Relaxed structures: amorphous SiO2/HfO2 with an oxide layer of 50% Ac and 50% Tm

Each slab has the added oxide between SiO2 below and HfO2 above. Learned potentials melted, quenched and relaxed it. DFT then relaxed only its middle, for up to 12 steps.

A slab (Ac4Hf24O108Si24Tm4), relaxed in r2SCAN:
164
Lattice="10.5 0 0 0 10.5 0 0 0 30" pbc="T T F"
O 5.676 0.878 5.405
O 5.989 3.707 5.538
O 4.788 8.552 5.621
O 7.83 5.786 5.813
O 5.156 6.067 6.168
Si 5.198 10.013 6.224
Si 5.959 2.256 6.288
Si 6.423 5.077 6.314
O -0.001 6.681 6.26
O 2.629 6.923 6.3
Si 4.192 7.309 6.527
O 2.158 2.069 6.682
O 1.403 4.589 6.677
Si 8.938 6.659 6.668
O 8.448 8.192 6.661
O 8.978 0.225 6.896
O 7.445 2.252 6.911
O 3.774 10.405 6.894
Si 1.363 6.176 7
O 10.113 2.678 7.203
O 6.44 9.789 7.246
O 4.737 2.256 7.388
Si 1.163 3.161 7.364
Si 3.377 1.341 7.478
Si 8.837 1.728 7.508
Si 8.029 9.513 7.454
O 6.666 4.734 7.908
O 4.245 7.67 8.125
O 8.926 6.031 8.178
O 1.363 6.406 8.628
O 6.693 7.176 8.749
O 1.645 3.34 8.919
Si 7.486 5.762 8.862
O 2.813 1.052 8.975
O 8.643 1.626 9.116
O 8.263 9.516 9.064
Si 5.213 7.354 9.366
Si 2.498 2.378 9.863
Si 8.334 0.332 10.052
O 4.773 5.877 10.094
Si 1.258 6.59 10.213
O 3.75 3.342 10.258
O 7.836 5.124 10.313
O 10.241 6.243 10.599
O 5.135 8.428 10.557
O 1.587 8.066 10.778
Si 3.74 4.863 10.861
O 2.265 5.504 10.887
O 1.591 1.851 11.045
O 7.078 0.71 11.073
Si 9.181 5.256 11.257
O 9.344 0.227 11.367
O 9.955 3.857 11.622
Si 4.99 8.421 12.213
Si 8.116 0.784 12.378
O 4.106 4.526 12.444
Si 1.887 8.492 12.351
Si 1.695 1.226 12.516
O 1.813 10.133 12.484
O 8.681 5.856 12.648
O 3.442 8.06 12.589
O 6.022 7.317 12.836
O 8.32 2.349 12.907
O 5.442 9.787 12.908
Si 9.821 3.039 13.03
O 3.046 1.97 13.123
O 0.368 1.811 13.244
O 0.871 7.728 13.33
Si 3.392 3.539 13.627
Ac 6.468 5.118 13.672
O 7.896 0.027 13.757
Tm 10.165 6.228 14.212
O 9.867 3.971 14.342
O 2.108 4.164 14.297
Tm 7.196 8.572 14.349
O 4.734 3.209 14.508
Ac 4.71 0.528 14.838
O 8.222 6.736 15.081
O 2.574 10.499 15.241
O 5.431 8.656 15.458
O 4.909 5.733 15.641
O 7.078 4.064 15.835
Tm 0.912 3.566 16.108
O 0.21 1.494 16.176
O 8.048 9.417 16.2
Ac 8.203 1.706 16.321
O 0.276 5.781 16.309
Hf 5.157 3.823 16.541
Hf 1.236 10.395 16.539
O 0.081 8.682 16.623
O 5.796 1.868 16.789
O 3.147 3.388 16.838
Hf 4.775 7.431 16.786
O 2.783 7.807 16.871
Tm 8.182 5.553 16.968
O 9.313 3.627 17.244
Si 9.058 8.914 17.315
Hf 1.135 7.056 17.528
O 6.118 6.154 17.921
O 8.903 7.519 18.131
O 5.376 8.862 18.213
O 1.055 3.446 18.326
O 9.256 10.198 18.286
O 1.994 10.461 18.309
O 2.439 5.745 18.527
O 5.055 3.935 18.646
Hf 2.934 3.717 18.804
O 8.6 5.184 19.087
Hf 9.807 3.473 19.244
O 8.217 2.07 19.325
O 0.637 7.275 19.579
O 3.268 2.064 19.882
Hf 5.701 5.641 19.874
Hf 9.135 0.433 20.144
O 0.195 1.776 20.136
Ac 5.821 2.042 20.087
Hf 5.534 8.801 20.072
Hf 1.98 0.544 20.153
Hf 9.138 6.616 20.176
O 4.221 7.213 20.176
O 7.046 7.219 20.334
Hf 2.381 6.476 20.378
O 3.59 4.77 20.642
O 7.149 10.103 20.595
O 6.85 4.288 20.733
O 0.085 4.887 20.663
O 0.25 9.818 20.73
O 3.777 9.896 20.665
O 1.937 0.682 22.311
O 5.436 0.686 22.312
O 8.929 0.687 22.312
O 1.938 5.932 22.31
O 5.435 5.935 22.31
O 8.929 5.936 22.311
O 1.941 3.406 22.503
O 5.441 3.409 22.508
O 8.941 3.41 22.508
O 1.942 8.657 22.504
O 5.442 8.659 22.508
O 8.94 8.661 22.508
Hf 0.191 4.523 22.795
Hf 3.691 4.524 22.795
Hf 7.19 4.526 22.797
Hf 0.192 9.773 22.795
Hf 3.692 9.773 22.796
Hf 7.19 9.776 22.799
Hf 1.941 1.937 23.895
Hf 5.441 1.938 23.898
Hf 8.94 1.94 23.897
Hf 1.942 7.186 23.893
Hf 5.441 7.186 23.897
Hf 8.94 7.189 23.896
O 0.188 0.644 24.265
O 3.691 0.643 24.267
O 7.186 0.647 24.272
O 0.194 3.085 24.321
O 3.689 3.085 24.322
O 7.192 3.088 24.323
O 0.188 5.894 24.263
O 3.691 5.892 24.266
O 7.186 5.896 24.27
O 0.193 8.334 24.321
O 3.69 8.335 24.322
O 7.192 8.338 24.324

A slab (Ac4Hf24O108Si24Tm4), relaxed in r2SCAN:
164
Lattice="10.5 0 0 0 10.5 0 0 0 29" pbc="T T F"
O 1.223 1.496 5.129
O 0.797 4.043 5.122
O 8.543 4.627 5.098
O 10.306 6.548 5.12
O 3.434 2.932 5.413
O 5.775 4.204 5.359
O 0.224 9.252 5.458
Si 10.056 5 5.602
Si 1.808 2.898 5.738
Si 1.114 0.074 5.91
Si 7.151 4.893 5.922
O 6.842 6.506 5.954
O 2.092 7.518 5.95
Si 0.482 7.724 6.002
O 2.669 10.062 5.964
Si 4.738 3.371 6.316
O 4.549 8.046 6.26
Si 3.081 8.616 6.598
Si 5.918 7.465 6.891
O 5.706 2.26 7.086
O 10.038 4.964 7.233
O 0.391 0.531 7.278
O 1.788 3.089 7.375
O 7.397 4.171 7.369
O 6.677 8.809 7.373
O 8.363 1.619 7.463
O 4.088 4.281 7.512
O 0.072 7.45 7.578
Si 7.131 2.637 7.853
Si 9.507 0.617 8.086
Si 2.647 4.184 8.248
O 1.87 5.605 8.237
O 5.611 6.534 8.183
O 2.691 8.867 8.163
O 8.942 9.605 8.191
Si 0.286 5.98 8.258
Si 7.537 9.067 8.719
O 6.627 10.266 9.422
O 7.013 2.76 9.471
O 9.733 1.085 9.614
O 3.086 3.737 9.732
O 10.162 5.935 9.74
Si 5.93 6.965 9.723
O 7.353 7.808 9.672
Si 3.214 8.615 9.699
O 3.868 10.044 10.044
O 4.481 7.637 10.058
Si 5.372 10.454 10.441
O 1.964 8.177 10.626
O 5.077 1.528 10.669
O 1.374 2.093 10.661
O 9.66 3.529 10.705
Si 10.257 2.005 10.802
Si 6.271 2.583 10.896
O 6.388 5.993 10.888
Si 2.267 3.374 11.059
Si 10.269 5.016 11.065
O 1.375 4.736 11.357
O 5.516 3.825 11.54
O 5.83 9.843 11.868
O 7.222 1.969 12.085
Si 5.943 5.221 12.239
Si 1.427 8.428 12.164
O 9.953 1.52 12.29
O 9.608 5.476 12.426
O 10.316 8.507 12.422
O 2.946 3.129 12.487
O 1.919 9.927 12.584
O 4.746 5.949 12.994
O 1.862 7.231 13.175
Hf 6.439 0.519 13.314
Tm 2.795 1.122 13.422
O 7.052 4.973 13.398
Tm 2.73 5.307 13.401
Tm 10.139 10.298 13.557
Ac 8.943 3.437 13.733
O 4.974 1.667 14.007
O 8.132 0.576 14.351
O 6.097 9.119 14.511
O 0.971 4.662 14.582
Ac 10.136 6.774 14.598
O 1.075 0.877 14.676
O 3.598 10.277 15.089
O 3.535 5.449 15.341
O 9.666 9.124 15.306
Ac 5.838 5.997 15.491
Si 4.957 9.536 15.612
O 8.721 4.785 15.747
Hf 4.685 1.88 16.012
O 2.769 2.362 15.965
Hf 7.883 9.634 16.054
O 5.891 0.263 16.252
O 5.696 3.485 16.332
Hf 1.864 0.41 16.449
Tm 2.015 4.502 16.449
O 7.552 7.804 16.624
O 4.683 8.392 16.691
O 0.77 6.51 16.897
O 2.022 8.939 17.104
O 0.349 0.599 17.596
O 3.626 0.547 17.693
O 0.304 3.708 17.677
Hf 8.835 4.318 17.69
Si 1.152 7.748 17.858
O 7.815 10.297 17.921
O 3.915 4.543 17.998
O 7.121 5.415 17.999
O 7.689 2.761 18.095
Hf 5.854 3.849 18.4
Hf 3.834 8.807 18.558
O 10.448 8.449 18.68
O 2.413 7.245 18.84
Ac 7.638 7.684 19.116
O 5 7.314 19.15
O 5.563 2.028 19.313
Hf 7.67 1.093 19.408
Hf 0.271 10.477 19.441
O 1.843 1.838 19.615
O 9.544 1.762 19.631
Hf 0.464 3.337 19.62
Hf 3.683 5.762 19.577
Hf 3.734 1.131 19.659
O 9.291 4.576 19.754
O 5.067 9.939 19.815
O 2.279 9.853 19.896
O 2.01 4.618 20.062
O 5.39 4.735 20.109
O 8.86 9.88 20.114
O 0.261 0.721 21.67
O 3.768 0.718 21.665
O 7.273 0.718 21.665
O 0.271 5.973 21.679
O 3.777 5.973 21.671
O 7.272 5.971 21.674
O 0.269 3.447 21.868
O 3.772 3.444 21.856
O 7.271 3.443 21.865
O 0.267 8.693 21.871
O 3.768 8.692 21.864
O 7.271 8.69 21.866
Hf 5.52 9.806 22.148
Hf 2.022 4.563 22.155
Hf 5.522 4.562 22.153
Hf 9.019 4.563 22.16
Hf 2.018 9.81 22.154
Hf 9.017 9.81 22.154
Hf 3.77 1.975 23.247
Hf 0.268 1.975 23.255
Hf 7.268 1.97 23.251
Hf 0.269 7.226 23.264
Hf 3.77 7.224 23.257
Hf 7.269 7.223 23.261
O 2.017 0.683 23.621
O 5.52 0.679 23.617
O 9.015 0.68 23.628
O 2.028 5.931 23.629
O 5.521 5.928 23.63
O 9.018 5.93 23.636
O 2.023 3.123 23.677
O 5.516 3.121 23.677
O 9.017 3.122 23.685
O 2.019 8.374 23.685
O 5.519 8.372 23.681
O 9.017 8.374 23.689

A slab (Ac4Hf24O108Si24Tm4), relaxed in r2SCAN:
164
Lattice="10.5 0 0 0 10.5 0 0 0 30" pbc="T T F"
O 4.267 8.167 5.419
O 4.216 2.88 5.548
O 5.078 5.465 5.473
O 3.462 0.288 5.662
O 1.594 2.156 5.942
O 9.48 2.924 5.859
O 6.843 3.628 5.912
Si 5.203 6.975 6.098
O 1.657 8.867 6.058
Si 3.172 1.799 6.219
Si 5.261 3.991 6.173
O 6.788 7.422 6.201
Si 3.259 9.254 6.17
O 10.28 0.239 6.295
O 8.656 5.58 6.382
O 9.494 8.159 6.431
Si 0.085 1.847 6.491
Si 8.335 3.964 6.486
Si 0.212 9.227 6.782
Si 8.275 7.118 6.863
O 4.516 6.729 7.538
O 3.715 9.208 7.74
O 3.427 1.845 7.83
O 4.916 3.97 7.785
O 0.013 2.103 8.092
O 8.313 3.641 8.067
O 0.502 9.185 8.4
O 8.092 7.309 8.483
Si 3.869 7.798 8.538
Si 4.4 2.756 8.758
Si 9.313 2.744 8.96
O 2.362 7.375 8.966
O 5.733 1.923 9.153
O 8.384 1.5 9.453
Si 1.056 8.176 9.518
O 10.363 7.14 9.917
O 4.666 8.095 9.902
Si 8.733 7.189 9.967
O 3.647 3.3 10.062
Si 6.969 1.782 10.207
O 9.753 3.678 10.2
O 8.219 5.815 10.686
O 8.275 8.557 10.725
O 1.358 9.121 10.796
O 2.734 1.032 10.921
O 7.241 3.25 10.942
Si 8.514 4.272 11.088
O 6.874 0.451 11.202
Si 3.323 2.511 11.48
Si 4.532 8.073 11.535
Si 2.26 10.181 11.64
Si 7.336 9.423 11.696
O 5.979 8.634 12.034
O 4.137 6.659 12.115
O 3.535 9.274 12.136
O 4.699 2.288 12.297
O 2.164 3.274 12.287
O 9.083 4.169 12.616
O 1.38 0.051 12.967
O 7.913 9.654 13.191
Tm 0.696 3.978 13.605
Ac 5.885 0.891 13.867
O 7.715 2.258 13.943
O 9.547 7.653 13.884
Si 8.135 3.782 13.98
Ac 4.386 5.326 14.045
O 6.945 4.848 14.096
O 1.912 5.525 14.141
Ac 1.449 7.875 14.313
Si 1.542 0.892 14.375
O 3.064 1.547 14.401
Si 8.458 8.661 14.472
O 0.553 2.109 14.691
O 4.011 7.714 14.992
O 9.217 4.155 15.154
O 7.166 7.862 15.193
O 5.147 2.63 15.545
O 8.975 9.743 15.545
O 1.506 10.236 15.472
Si 3.692 2.007 15.841
Tm 7.759 5.775 16.012
O 2.913 3.315 16.436
O 5.545 5.838 16.356
Hf 5.309 7.898 16.451
O 3.691 0.625 16.656
O 1.213 8.045 16.671
O 6.113 9.832 16.757
O 9.198 6.998 16.857
Ac 9.745 2.461 17.195
O 1.22 5.235 17.155
Tm 8.281 9.137 17.44
Hf 2.068 9.77 17.397
Tm 5.461 3.878 17.551
Si 2.259 4.154 17.685
O 7.536 4.272 17.65
O 3.884 8.525 17.855
Hf 0.257 6.844 17.97
O 0.769 0.528 18.198
O 6.764 7.731 18.222
Hf 5.04 0.161 18.303
O 8.464 0.71 18.423
O 5.59 1.948 18.352
O 3.506 4.736 18.54
O 1.428 3.128 18.59
O 3.135 0.276 19.017
O 9.607 4.174 19.067
O 1.604 8.227 19.087
O 9.412 8.193 19.127
O 5.779 4.289 19.651
Hf 7.765 4.447 19.79
Hf 3.577 8.214 19.948
O 5.259 9.376 19.97
O 0.327 6.146 20.052
Hf 1.57 0.924 20.152
Hf 6.784 7.938 20.195
O 5.045 6.777 20.275
Hf 8.779 0.9 20.353
Hf 0.696 4.116 20.361
O 10.448 2.231 20.487
Hf 4.136 4.871 20.518
Hf 0.251 8.228 20.596
O 10.444 10.205 20.603
O 7.885 2.725 20.818
O 2.59 3.074 20.847
O 7.802 6.22 20.796
O 2.745 6.293 20.893
O 7.807 9.678 20.87
O 2.413 9.595 20.988
O 1.171 1.016 22.507
O 6.421 1.013 22.507
O 1.171 4.514 22.509
O 6.419 4.515 22.509
O 1.171 8.015 22.506
O 6.422 8.011 22.506
O 3.699 1.015 22.708
O 8.951 1.012 22.707
O 3.699 4.517 22.707
O 8.949 4.509 22.708
O 3.7 8.015 22.705
O 8.95 8.012 22.704
Hf 2.589 2.766 22.991
Hf 7.838 2.76 22.993
Hf 2.588 6.266 22.992
Hf 7.839 6.261 22.991
Hf 2.589 9.764 22.992
Hf 7.84 9.763 22.991
Hf 5.174 1.013 24.094
Hf 10.427 1.01 24.094
Hf 5.174 4.515 24.095
Hf 10.425 4.509 24.094
Hf 5.176 8.013 24.093
Hf 10.424 8.011 24.093
O 1.222 2.762 24.465
O 4.029 2.767 24.52
O 6.469 2.762 24.463
O 9.281 2.76 24.519
O 1.223 6.265 24.465
O 4.031 6.267 24.518
O 6.473 6.266 24.466
O 9.282 6.261 24.516
O 1.222 9.762 24.465
O 4.031 9.763 24.518
O 6.471 9.766 24.463
O 9.281 9.761 24.518

A slab (Ac4Hf24O108Si24Tm4), relaxed in r2SCAN:
164
Lattice="10.5 0 0 0 10.5 0 0 0 30" pbc="T T F"
O 6.141 0.869 5.477
O 4.824 8.987 5.598
O 6.362 3.542 5.704
O 5.346 5.989 5.655
O 8.602 1.873 5.764
O 3.577 0.885 6.097
Si 7.016 2.098 6.104
Si 4.957 0.007 6.205
O 0.947 1.643 6.238
O 10.083 3.88 6.227
O 1.465 5.712 6.331
O 9.335 6.486 6.288
Si 5.143 7.518 6.265
Si 9.977 2.309 6.573
Si 5.979 4.816 6.633
O 6.708 7.78 6.745
Si 10.425 5.354 6.783
Si 2.174 0.802 6.918
O 1.809 9.721 6.89
O 3.753 7.246 7.128
Si 7.979 6.825 7.163
O 7.331 5.355 7.353
Si 2.366 6.455 7.482
O 6.782 2.084 7.717
O 5.356 10.391 7.803
O 5.014 4.557 7.914
O 1.222 7.476 8.027
O 9.706 1.882 8.119
Si 1.21 9.049 8.237
O 10.347 5.186 8.399
O 2.41 1.189 8.514
O 8.545 7.534 8.483
O 10.334 9.829 8.512
Si 6.513 0.741 8.574
O 2.702 5.34 8.609
O 7.905 10.429 8.592
Si 9.359 0.531 8.954
Si 4.13 4.897 9.23
O 2.324 9.238 9.392
Si 2.473 0.261 9.899
O 6.134 1.234 10.04
Si 10.142 5.075 10.033
O 4.785 6.149 10.044
Si 8.775 7.779 10.078
O 4.055 3.606 10.198
O 9.352 0.726 10.541
O 9.223 6.313 10.61
O 3.821 0.391 10.721
O 9.423 3.806 10.725
O 9.996 8.689 10.729
O 1.091 5.243 10.75
O 7.432 8.297 10.83
O 1.281 0.376 10.983
Si 5.23 0.86 11.299
Si 10.332 10.219 11.361
Si 4.612 6.322 11.657
Si 4.26 3.558 11.819
O 3.029 6.434 11.991
Si 1.917 5.261 12.129
O 5.961 10.175 12.13
O 5.378 7.59 12.22
Si 6.599 8.645 12.204
O 4.921 2.152 12.255
O 7.86 2.31 12.345
Si 9.06 3.343 12.289
O 5.096 4.874 12.262
O 2.734 3.809 12.389
O 10.089 10.075 12.91
O 10.403 2.811 13.036
O 8.565 4.669 13.211
O 1.034 5.359 13.443
O 7.506 8.626 13.514
Ac 9.655 7.146 13.572
Ac 7.643 0.841 14.144
O 2.252 1.515 14.185
Hf 1.418 3.279 14.309
O 6.323 4.588 14.719
Tm 0.822 10.38 14.744
Si 7.93 4.498 14.774
O 0.627 8.256 14.87
O 4.314 7.018 15.223
O 3.135 3.909 15.415
O 5.613 0.314 15.541
O 8.323 3.087 15.461
O 8.652 5.802 15.485
O 9.505 0.462 15.55
Hf 4.75 5.265 15.742
Tm 3.695 1.211 15.822
O 0.712 2.9 16.129
O 2.501 10.073 16.107
O 0.997 5.538 16.546
Ac 2.316 7.691 16.529
Ac 6.283 8.909 16.883
Tm 9.353 1.908 17.047
O 6.052 5.92 17.171
Hf 1.977 4.004 17.376
Tm 9.591 6.029 17.467
O 3.472 2.383 17.65
O 3.567 5.358 17.581
O 7.831 0.184 17.773
O 0.391 7.574 18.124
O 8.055 7.638 18.105
O 0.473 1.316 18.309
O 4.38 7.9 18.424
O 7.969 2.547 18.77
O 0.016 4.516 18.807
Hf 5.116 5.835 18.83
O 4.354 0.228 19.123
Hf 3.972 2.172 19.544
O 2.474 3.827 19.533
O 5.217 3.886 19.503
O 7.322 5.447 19.527
Hf 7.798 0.455 19.655
O 6.524 9.327 19.838
Hf 0.644 0.555 19.991
Hf 7.652 7.494 19.977
Hf 0.563 8.009 19.973
Hf 4.311 9.03 20.022
O 2.084 9.332 19.997
O 9.622 9.526 19.97
Hf 7.109 3.55 20.119
Hf 1.014 4.621 20.438
O 6.098 1.674 20.531
O 1.932 6.45 20.514
O 5.647 7.027 20.542
O 2.332 1.518 20.627
O 9.485 6.752 20.61
O 9.404 1.504 20.652
O 0.605 2.98 22.209
O 4.098 2.982 22.208
O 7.606 2.979 22.206
O 0.604 8.229 22.204
O 4.098 8.232 22.204
O 7.606 8.23 22.202
O 0.608 0.453 22.399
O 4.106 0.457 22.398
O 7.608 0.454 22.4
O 0.609 5.702 22.4
O 4.106 5.705 22.399
O 7.608 5.703 22.394
Hf 2.356 1.574 22.692
Hf 5.858 1.571 22.691
Hf 9.358 1.571 22.692
Hf 2.356 6.822 22.691
Hf 5.859 6.821 22.686
Hf 9.359 6.82 22.687
Hf 0.608 4.236 23.793
Hf 4.106 4.239 23.791
Hf 7.609 4.237 23.787
Hf 0.607 9.484 23.789
Hf 4.106 9.488 23.789
Hf 7.607 9.484 23.787
O 2.358 0.138 24.218
O 5.857 0.136 24.217
O 9.358 0.134 24.219
O 2.356 2.946 24.164
O 5.856 2.947 24.159
O 9.357 2.944 24.162
O 2.359 5.388 24.221
O 5.86 5.387 24.214
O 9.356 5.387 24.216
O 2.354 8.196 24.16
O 5.857 8.195 24.154
O 9.356 8.193 24.157

A slab (Ac4Hf24O108Si24Tm4), relaxed in r2SCAN:
164
Lattice="10.5 0 0 0 10.5 0 0 0 29" pbc="T T F"
O 1.266 4.502 5.039
O 0.423 7.21 5.148
O 9.204 5.132 5.216
O 2.024 1.841 5.365
O 6.231 4.824 5.404
O 1.295 9.807 5.433
O 7.524 7.031 5.473
Si 0.225 5.643 5.604
O 9.134 9.117 5.588
O 6.347 9.361 5.554
O 3.734 3.728 5.748
Si 7.704 5.474 5.811
Si 2.143 3.384 5.868
Si 0.193 8.676 5.873
Si 7.675 8.526 6.035
O 3.873 10.435 5.956
Si 2.305 0.413 6.098
Si 4.957 4.532 6.433
Si 5.14 9.681 6.629
O 4.251 5.845 7.071
O 0.579 5.734 7.198
O 1.551 3.405 7.41
O 7.866 5.01 7.359
O 4.654 8.32 7.369
O 0.396 8.59 7.464
O 5.615 3.677 7.65
O 2.048 0.667 7.682
O 7.579 8.41 7.66
O 5.914 10.472 7.831
O 7.849 2.363 8.099
Si 7.139 3.821 8.179
Si 4.088 7.032 8.159
Si 1.022 4.642 8.322
O 2.556 7.418 8.509
Si 7.001 9.549 8.654
Si 1.189 8.236 8.812
O 8.169 0.081 9.135
O 10.354 3.956 9.217
Si 2.165 0.474 9.255
O 2.154 5.111 9.337
Si 7.84 1.61 9.558
O 4.749 6.555 9.566
O 3.707 0.635 9.732
O 7.224 4.272 9.72
O 1.654 9.518 9.674
O 1.054 1.475 9.849
O 3.789 3.155 9.769
O 0.173 7.448 9.801
O 6.226 1.762 9.985
O 6.577 8.92 10.108
Si 0.125 2.723 10.239
Si 4.635 1.856 10.308
O 9.132 2.111 10.484
Si 2.729 4.146 10.481
O 8.455 6.427 10.644
Si 7.611 5.091 11.076
Si 9.675 7.382 11.091
O 1.402 3.425 11.234
Si 4.722 6.151 11.15
O 3.547 5.044 11.525
O 8.958 8.855 11.465
Si 7.364 9.274 11.527
O 6.14 5.583 11.615
O 4.431 1.9 11.901
O 7.26 0.298 11.975
O 4.318 7.392 12.087
O 8.411 4.274 12.158
O 10.428 7.088 12.472
O 6.638 8.428 12.751
Tm 2.618 2.314 13.213
Tm 5.727 0.882 13.316
Si 5.111 8.13 13.283
O 4.332 9.617 13.323
O 2.005 0.345 13.576
Tm 0.047 9.075 13.683
Ac 9.839 4.959 14.035
O 1.053 3.125 14.165
Si 2.928 9.723 14.296
O 1.987 8.432 14.362
O 4.211 1.997 14.62
O 5.101 7.528 14.75
O 9.51 8.133 15.147
O 6.364 0.323 15.234
O 10.035 0.162 15.335
O 7.896 5.517 15.419
O 8.717 2.981 15.618
O 3.581 9.984 15.765
Tm 8.145 1.025 16.146
Ac 7.253 7.641 16.139
O 0.456 4.813 16.161
Hf 4.679 1.129 16.381
Ac 0.797 2.369 16.428
Hf 7.571 4.179 16.839
Hf 10.368 9.131 16.884
Ac 3.533 7.604 17.049
O 6.202 2.522 17.059
O 1.202 7.63 17.071
O 6.048 5.494 17.318
O 1.204 0.051 17.494
O 8.569 9.957 17.483
O 3.209 1.681 17.646
O 9.232 7.285 17.642
Hf 0.418 5.871 17.758
O 2.485 5.517 17.887
O 5.726 0.277 18.088
O 9.078 4.777 18.076
O 9.156 2.019 18.179
O 5.684 7.762 18.456
O 3.501 9.254 18.985
Hf 2.335 0.344 19.145
Hf 5.764 2.227 19.121
O 0.768 3.903 19.135
O 10.356 9.161 19.186
O 4.49 3.815 19.283
O 7.117 3.82 19.256
Hf 5.817 5.609 19.287
Hf 9.095 0.219 19.357
Hf 9.292 3.497 19.541
Hf 5.6 9.427 19.52
Hf 2.706 4.618 19.573
Hf 9.094 7.648 19.576
O 7.656 9.161 19.795
O 0.253 6.471 19.9
O 0.439 1.177 19.984
O 4.115 1.172 20.015
O 7.416 1.333 20.02
O 3.948 6.243 19.971
O 7.501 6.421 20.019
O 2.218 5.074 21.583
O 5.721 5.066 21.586
O 9.217 5.069 21.583
O 2.213 10.32 21.583
O 5.719 10.316 21.588
O 9.209 10.319 21.586
O 2.218 2.344 21.784
O 5.718 2.341 21.791
O 9.216 2.345 21.787
O 2.216 7.596 21.768
O 5.715 7.59 21.776
O 9.213 7.594 21.773
Hf 0.465 1.23 22.072
Hf 3.966 1.23 22.078
Hf 7.467 1.227 22.079
Hf 0.464 6.479 22.061
Hf 3.964 6.477 22.066
Hf 7.465 6.475 22.066
Hf 2.218 3.816 23.169
Hf 5.72 3.812 23.173
Hf 9.22 3.815 23.171
Hf 2.214 9.06 23.162
Hf 5.716 9.057 23.166
Hf 9.214 9.058 23.165
O 0.467 5.105 23.534
O 3.965 5.103 23.538
O 7.47 5.102 23.541
O 0.461 10.349 23.537
O 3.961 10.348 23.541
O 7.463 10.346 23.546
O 0.469 2.664 23.6
O 3.967 2.664 23.605
O 7.469 2.662 23.607
O 0.466 7.909 23.588
O 3.962 7.908 23.592
O 7.465 7.906 23.593

A slab (Ac4Hf24O108Si24Tm4), relaxed in r2SCAN:
164
Lattice="10.5 0 0 0 10.5 0 0 0 30" pbc="T T F"
O 4.432 2.27 5.446
O 1.666 3.479 5.563
O 6.175 0.134 5.731
O 9.395 3.806 5.79
O 7.003 2.709 5.864
O 8.606 9.774 6.115
Si 5.783 1.675 6.173
Si 3.135 2.977 6.179
O 7.207 5.324 6.406
O 6.801 7.912 6.388
O 0.163 8.031 6.438
Si 0.353 3.848 6.514
Si 7.929 3.869 6.517
Si 7.053 9.508 6.558
O 0.58 0.2 6.671
O 3.737 4.37 6.744
O 2.503 6.864 6.891
Si 10.016 9.482 6.854
O 0.433 5.36 7.131
O 2.725 1.775 7.184
Si 6.63 6.561 7.293
Si 0.928 6.899 7.344
Si 3.577 5.791 7.49
O 5.041 6.431 7.581
Si 1.262 1.297 7.674
O 0.365 2.667 7.661
O 5.627 1.62 7.807
O 8.175 3.65 8.103
O 6.676 9.743 8.13
O 9.646 9.429 8.422
O 7.392 6.573 8.738
Si 6.426 0.661 8.865
O 2.892 5.455 8.921
O 0.65 7.372 8.899
O 1.536 0.612 9.103
O 7.923 1.244 9.128
Si 8.071 2.857 9.477
Si 10.233 8.467 9.613
Si 7.531 7.049 10.249
O 5.777 0.525 10.317
O 6.768 3.295 10.337
O 9.325 3.228 10.415
O 4.916 5.054 10.422
Si 3.437 5.724 10.435
O 8.933 7.873 10.43
O 6.334 8.092 10.593
Si 1.274 0.236 10.658
O 3.704 7.325 10.675
O 0.681 9.201 10.682
O 10.391 1 11.039
Si 6.247 4.575 11.172
O 7.429 5.718 11.165
Si 4.938 7.973 11.504
O 2.438 0.612 11.65
O 2.507 5.079 11.57
Si 9.984 2.437 11.66
Ac 7.714 10.273 11.8
O 0.749 3.243 12.238
O 4.767 9.349 12.241
Tm 4.448 0.863 12.468
O 5.376 6.893 12.644
O 5.865 4.141 12.678
Si 1.387 4.713 12.725
O 9.021 1.919 12.822
O 0.261 5.842 12.791
O 6.473 1.078 13.129
O 7.704 8.232 13.294
Si 6.434 7.401 13.786
O 2.028 4.277 14.148
Si 5.931 4.748 14.189
O 7.126 5.951 14.242
Tm 9.505 6.687 14.212
O 3.663 1.341 14.511
Tm 7.888 1.942 14.675
Ac 1.06 1.956 14.77
O 10.254 8.551 14.769
O 5.501 8.068 14.901
O 4.725 5.301 15.046
O 6.551 3.555 15.074
O 9.568 3.266 15.172
O 9.145 0.346 15.665
O 6.511 0.687 15.832
O 10.487 5.755 15.791
Si 10.096 9.53 16.016
Hf 4.643 1.244 16.215
Ac 2.56 5.504 16.292
O 1.094 10.146 16.389
Si 5.267 8.359 16.461
O 4.203 9.618 16.52
O 4.539 3.209 16.909
Hf 9.79 4.24 16.925
O 0.876 2.801 17.03
Hf 6.429 4.242 17.065
O 6.681 8.643 17.136
O 7.818 2.899 17.217
O 4.574 7.107 17.262
O 9.29 8.961 17.314
Hf 7.619 10.432 17.35
O 8.004 5.476 17.354
O 3.183 1.278 17.747
Hf 2.517 9.802 17.789
O 0.895 5.369 18.144
O 5.881 0.931 18.268
O 9.005 1 18.535
O 1.912 8.031 18.513
Hf 0.657 2.001 18.946
Hf 4.039 2.918 18.93
O 3.603 5.118 18.878
O 9.804 3.578 19.034
O 5.979 3.778 19.002
Ac 8.622 7.199 19.017
Hf 4.611 6.996 19.349
Tm 7.886 2.81 19.41
O 4.248 9.056 19.398
O 7.342 9.503 19.445
O 1.505 10.497 19.359
O 2.083 3.214 19.686
Hf 1.726 5.266 19.888
Hf 5.467 0.058 20.023
O 6.393 6.795 20.054
O 10.031 8.938 20.299
Hf 8.876 10.487 20.297
O 4.116 1.508 20.374
Hf 1.446 8.557 20.371
O 0.325 6.657 20.568
O 7.099 1.266 20.704
O 10.222 1.49 20.706
O 3.044 6.886 20.655
O 1.676 0.007 22.294
O 5.177 0.011 22.294
O 8.684 0.006 22.295
O 1.675 5.257 22.295
O 5.174 5.259 22.293
O 8.683 5.258 22.295
O 1.675 2.535 22.49
O 5.172 2.538 22.487
O 8.673 2.535 22.492
O 1.672 7.785 22.494
O 5.172 7.787 22.49
O 8.669 7.784 22.493
Hf 3.423 1.423 22.777
Hf 6.922 1.425 22.779
Hf 10.424 1.422 22.778
Hf 3.421 6.674 22.779
Hf 6.92 6.674 22.781
Hf 10.421 6.672 22.781
Hf 1.675 4.008 23.879
Hf 5.173 4.009 23.878
Hf 8.676 4.009 23.879
Hf 1.673 9.259 23.88
Hf 5.173 9.26 23.879
Hf 8.673 9.258 23.88
O 6.925 0.054 24.249
O 6.924 5.303 24.25
O 3.422 0.054 24.25
O 10.425 0.052 24.252
O 3.425 2.863 24.304
O 6.921 2.864 24.303
O 10.425 2.862 24.302
O 3.423 5.305 24.252
O 10.425 5.303 24.254
O 3.423 8.114 24.305
O 6.919 8.113 24.307
O 10.42 8.112 24.304
